Relaxed surfaces of LiInSn2Se6 (Cc)

Miller indices refer to the conventional cell with roughly a = 7.4 Å, b = 13.1 Å, c = 12.8 Å, beta = 103.5°. A slab's termination, or an adsorbate's site, needn't be the most stable one. Unless it was free, the lattice is the bulk crystal's, which may come from another functional.

A (11-1) slab (4 In, 4 Li, 24 Se and 8 Sn atoms), relaxed in r2SCAN with the first 13 atoms held:
40
Lattice="7.6445 0 0 -2.2119 13.2073 0 0 0 26.7741" pbc="T T F"
Se -0.384 10.261 11.325
Se 5.516 6.755 12.444
Se 1.644 6.934 12.461
Se 3.715 3.378 12.921
Li 6.264 2.362 13.05
Se 0.646 0.431 13.346
Se 2.594 12.809 13.428
Li -1.333 9.159 13.674
Sn 2.98 1.235 14.02
Se 3.702 9 14.867
Se -0.191 6.834 15.457
Se -0.172 10.796 15.549
In 2.41 11.198 15.458
Se -0.834 10.936 7.133
Sn 0.623 0.186 7.645
Li 2.125 7.191 8.105
Se -0.382 7.057 8.604
Se 3.39 5.016 9.148
In -1.479 9.457 9.081
Se 3.559 9.003 9.359
Se 2.784 0.772 9.638
Se 4.389 12.934 9.732
In 2.343 3.149 10.687
Se -0.241 3.509 10.801
Sn 3.581 6.938 10.812
Sn -0.186 6.047 10.921
Sn -1.149 12.638 11.025
Se 6.745 2.782 15.612
Se 3.539 5.483 16.448
Se 2.762 1.505 16.569
In 6.097 5.064 16.745
Sn 5.291 1.36 17.121
Sn -0.187 8.768 17.075
Sn 3.644 7.931 17.152
Se 3.682 12.182 17.511
Li 2.913 3.699 18.076
Se 5.532 8.61 18.725
Se 1.766 8.658 18.703
Se 6.667 4.457 19.201
Se 5.076 2.722 19.35

A (010) slab (4 In, 4 Li, 24 Se and 8 Sn atoms), relaxed in r2SCAN with the first 14 atoms held:
40
Lattice="7.5278 0 0 3.0353 12.6152 0 0 0 27.4514" pbc="T T F"
Se 6.264 1.892 11.357
Se 2.222 0.466 11.47
In 6.951 11.156 11.995
Se 5.588 9.017 12.555
Se 2.22 8.034 12.758
Se 6.676 5.26 13.193
Sn 7.4 7.632 13.628
Sn 5.882 1.325 13.824
Se 8.194 11.567 14.259
Se 0.702 1.727 14.693
Se 4.07 2.709 14.896
In 5.433 4.849 15.456
Se 3.739 6.774 15.981
Se 7.781 8.2 16.094
Se 1.362 4.381 6.719
Se 7.612 0.381 7.536
Sn 1.773 2.064 7.483
Se 4.236 1.721 7.991
In 2.058 5.527 8.93
Se 3.592 7.676 8.992
Se 7.361 6.821 9.498
Se 8.486 10.889 9.895
Li 3.059 12.49 10.049
Sn 9.101 8.472 10.318
Sn 3.862 2.134 10.485
Se 2.974 4.402 11.098
Li 5.115 6.555 11.058
Li 3.597 0.247 16.394
Se 4.491 10.709 16.353
Sn 5.379 8.442 16.966
Sn 7.583 2.164 17.134
Li 1.541 6.182 17.403
Se 6.968 4.582 17.556
Se 5.843 0.513 17.954
Se 2.075 1.369 18.459
In 3.575 11.835 18.521
Se 5.753 8.029 19.46
Se 9.13 6.689 19.916
Sn 3.291 8.371 19.968
Se 2.879 10.688 20.732

A (11-1) slab (4 In, 4 Li, 24 Se and 8 Sn atoms), relaxed in r2SCAN with the first 13 atoms held:
40
Lattice="7.6445 0 0 -2.2119 13.2073 0 0 0 27.2032" pbc="T T F"
Se 5.516 6.755 12.199
Se 1.644 6.934 12.215
Se 3.715 3.378 12.675
Li 6.264 2.362 12.805
Se 0.646 0.431 13.1
Se 2.594 12.809 13.183
Li -1.333 9.159 13.428
Sn 2.98 1.235 13.775
Se 3.702 9 14.621
Se -0.191 6.834 15.211
In 2.41 11.198 15.213
Se -0.172 10.796 15.303
Se 6.672 2.708 15.629
Li 2.062 7.15 7.938
Se -0.46 7.309 8.434
Se 5.37 12.036 8.839
Se 3.361 4.98 8.858
Se 3.467 8.935 9.232
In 6.018 9.573 9.411
Se 3.235 0.805 9.675
In 2.392 3.098 10.439
Se -0.198 3.535 10.516
Sn 3.565 6.821 10.582
Sn -0.183 6.075 10.665
Sn -0.754 12.598 10.788
Se -0.063 10.204 11.397
Se 2.59 1.56 16.288
In 6.21 5.094 16.633
Se 3.656 5.443 16.63
Sn -0.161 8.783 16.828
Sn 3.687 7.976 16.946
Sn 5.025 1.26 16.961
Se 3.634 12.146 17.283
Li 2.566 3.832 18.444
Se 1.788 8.727 18.458
Se 5.556 8.768 18.482
Se 0.067 5.263 18.811
Sn -0.359 2.882 19.342
Se 4.839 2.268 19.359
Se 1.596 1.627 19.848

A (110) slab (4 In, 4 Li, 24 Se and 8 Sn atoms), relaxed in r2SCAN with the first 11 atoms held:
40
Lattice="7.6445 0 0 1.4945 12.8889 0 0 0 27.1664" pbc="T T F"
Se 5.21 12.269 11.326
Se 5.516 2.564 12.55
Se 1.644 2.712 12.651
Se 7.261 6.173 13.273
Se 4.076 8.961 13.583
Se 8.167 10.249 13.583
Sn 6.496 8.42 14.159
Li 6.312 4.068 14.792
Se 7.454 1.17 15.221
In 7.79 11.778 15.674
Se 3.702 3.35 15.757
Se 4.495 11.544 7.182
Sn 3.9 9.127 7.852
Se 3.38 2.574 8.776
Li 2.131 4.899 8.89
In 2.409 0.121 9.174
Se 7.252 4.616 9.315
Se 7.466 0.427 9.57
Se 6.161 8.723 9.853
Se 2.223 9.534 9.986
Sn 7.468 2.59 10.874
Se 3.477 5.919 10.893
In 6.07 6.311 10.953
Li 7.784 11.314 10.993
Sn 3.566 3.398 11.16
Sn 4.344 9.926 11.266
Se 2.277 7.281 15.807
Se 5.219 12.206 15.752
Li 3.855 10.059 16.437
Se 6.024 8.2 16.673
Se 7.358 4.541 17.155
In 2.298 5.035 17.182
Sn 3.712 1.334 17.305
Sn 8.473 8.386 17.54
Sn 7.489 2.061 17.58
Se 1.575 10.817 17.635
Se 5.58 1.236 19.028
Se 1.826 1.348 19
Se 2.946 5.942 19.512
Se 0.971 7.171 19.795

A (100) slab (6 In, 6 Li, 36 Se and 12 Sn atoms), relaxed in r2SCAN with the first 26 atoms held:
60
Lattice="12.9752 0 0 0 13.3074 0 0 0 25.933" pbc="T T F"
Se 2.021 1.17 10.829
Se 8.508 12.137 10.829
Li 4.768 2.664 11.161
Li 11.256 10.644 11.161
Se 9.371 5.686 11.444
Se 2.884 7.621 11.444
In 12.597 1.73 11.654
In 6.11 11.577 11.654
Se 5.419 0.533 12.767
Se 11.907 12.775 12.767
Sn 2.943 0.098 12.915
Sn 9.431 13.209 12.915
Se 8.79 2.368 13.153
Se 12.575 3.872 13.152
Se 3.754 4.398 13.216
Se 10.241 8.909 13.216
Se 6.087 9.436 13.152
Se 2.302 10.939 13.153
Sn 1.744 3.406 14.419
Sn 8.232 9.901 14.419
Se 7.628 5.483 14.489
Se 1.14 7.824 14.489
Li 10.375 3.99 14.82
Li 3.888 9.318 14.82
Se 2.003 0.967 15.104
Se 8.491 12.34 15.104
Se 9.567 5.614 7.414
Se 3.079 7.693 7.414
Li 11.524 4.106 8.087
Li 5.036 9.201 8.087
In 7.633 5.454 9.119
In 1.145 7.853 9.119
Se 3.6 4.058 9.281
Se 10.087 9.249 9.281
Sn 4.116 6.415 9.427
Sn 10.603 6.893 9.427
Se 11.096 2.058 9.527
Se 6.983 3.021 9.505
Se 0.495 10.286 9.505
Se 4.608 11.249 9.527
Se 12.87 5.712 9.575
Se 6.382 7.595 9.575
Sn 9.184 3.136 10.791
Sn 2.696 10.171 10.791
In 5.159 4.889 15.327
In 11.646 8.418 15.327
Se 10.999 6.173 16.421
Se 4.512 7.134 16.421
Se 5.432 2.6 16.517
Se 11.919 10.708 16.517
Se 9.84 2.204 16.589
Sn 2.045 6.622 16.591
Sn 8.533 6.686 16.591
Se 3.353 11.104 16.589
Se 1.439 4.197 16.834
Se 7.927 9.11 16.834
Sn 7.764 3.378 16.87
Sn 1.276 9.93 16.87
Se 7.635 5.346 18.526
Se 1.147 7.962 18.526
